Relaxed structures: R32 Ni3Se2(01-12) on Fm-3m Ni(110)

1 cell of Ni3Se2(01-12) on 3 of Ni(110), with [01-1-1] along [1-1-2]; the film is strained by +1.4% and +0.8% in the plane and −0.9% along its normal. The learned potential PET-MAD placed the film on the substrate, for up to three pairs of terminations. DFT then relaxed up to 6 Å on each side of the interface, with the rest of the substrate held and the rest of the film rigid, and the same atoms of each slab alone.

The interface (42 Ni and 8 Se atoms), relaxed in r2SCAN+rVV10:
50
Lattice="2.4529 3.469 0 -4.9059 3.469 0 0 0 38.4" pbc="T T F"
Ni -1.226 1.734 7.559
Ni 1.226 1.735 7.559
Ni -1.226 5.204 7.559
Ni 0 0 8.786
Ni -2.453 3.469 8.786
Ni 0 3.469 8.786
Ni -1.226 1.734 10.012
Ni 1.227 1.734 10.012
Ni -1.226 5.204 10.012
Ni 0 0 11.239
Ni -2.453 3.469 11.239
Ni 0 3.469 11.239
Ni -1.226 1.734 12.465
Ni 1.226 1.735 12.465
Ni -1.226 5.204 12.465
Ni -4.904 3.469 13.677
Ni -2.453 3.467 13.686
Ni 0.002 3.473 13.685
Ni -1.224 1.734 14.912
Ni -3.676 5.203 14.898
Ni -1.228 5.196 14.919
Ni -4.9 3.471 16.109
Ni -2.447 3.46 16.132
Ni -0.006 3.464 16.134
Ni -3.666 5.208 17.297
Ni -1.236 1.714 17.365
Ni -1.207 5.201 17.378
Ni -2.427 3.42 18.597
Ni -4.854 3.48 18.584
Ni -0.024 3.478 18.602
Se 1.254 1.808 19.676
Ni -1.257 1.695 19.854
Ni -1.239 5.167 19.869
Ni 0.025 3.311 21.229
Se -0.636 1.151 22.146
Se -1.752 4.562 22.094
Ni -3.673 3.297 22.766
Ni -0.001 4.666 23.587
Ni -2.445 5.083 24.279
Se 0.585 2.872 24.965
Se -3.055 2.924 25.065
Ni -1.232 1.585 25.759
Ni -2.492 6.369 26.48
Ni -0.007 3.341 27.198
Se -1.916 4.562 27.851
Se -0.582 1.199 28.001
Ni -3.792 3.291 28.683
Ni 0.01 4.763 29.218
Ni -2.271 4.7 30.086
Se -3.141 2.722 30.889

The strained slab of R32 Ni3Se2(01-12) alone (12 Ni and 8 Se atoms), relaxed in r2SCAN+rVV10:
20
Lattice="2.4529 3.469 0 -4.9059 3.469 0 0 0 25.6" pbc="T T F"
Se 0.801 2.948 6.965
Ni -0.863 1.525 7.74
Ni -2.505 6.325 8.601
Ni 0.053 3.401 9.145
Se -1.838 4.564 9.803
Se -0.559 1.247 9.984
Ni -3.667 3.323 10.629
Ni -0.003 4.649 11.334
Ni -2.422 5.058 12.052
Se 0.608 2.853 12.748
Se -3.031 2.905 12.848
Ni -1.208 1.567 13.541
Ni -2.469 6.351 14.263
Ni 0.016 3.323 14.981
Se -1.892 4.544 15.634
Se -0.559 1.181 15.783
Ni -3.768 3.272 16.465
Ni 0.033 4.744 17.001
Ni -2.248 4.682 17.869
Se -3.117 2.704 18.672
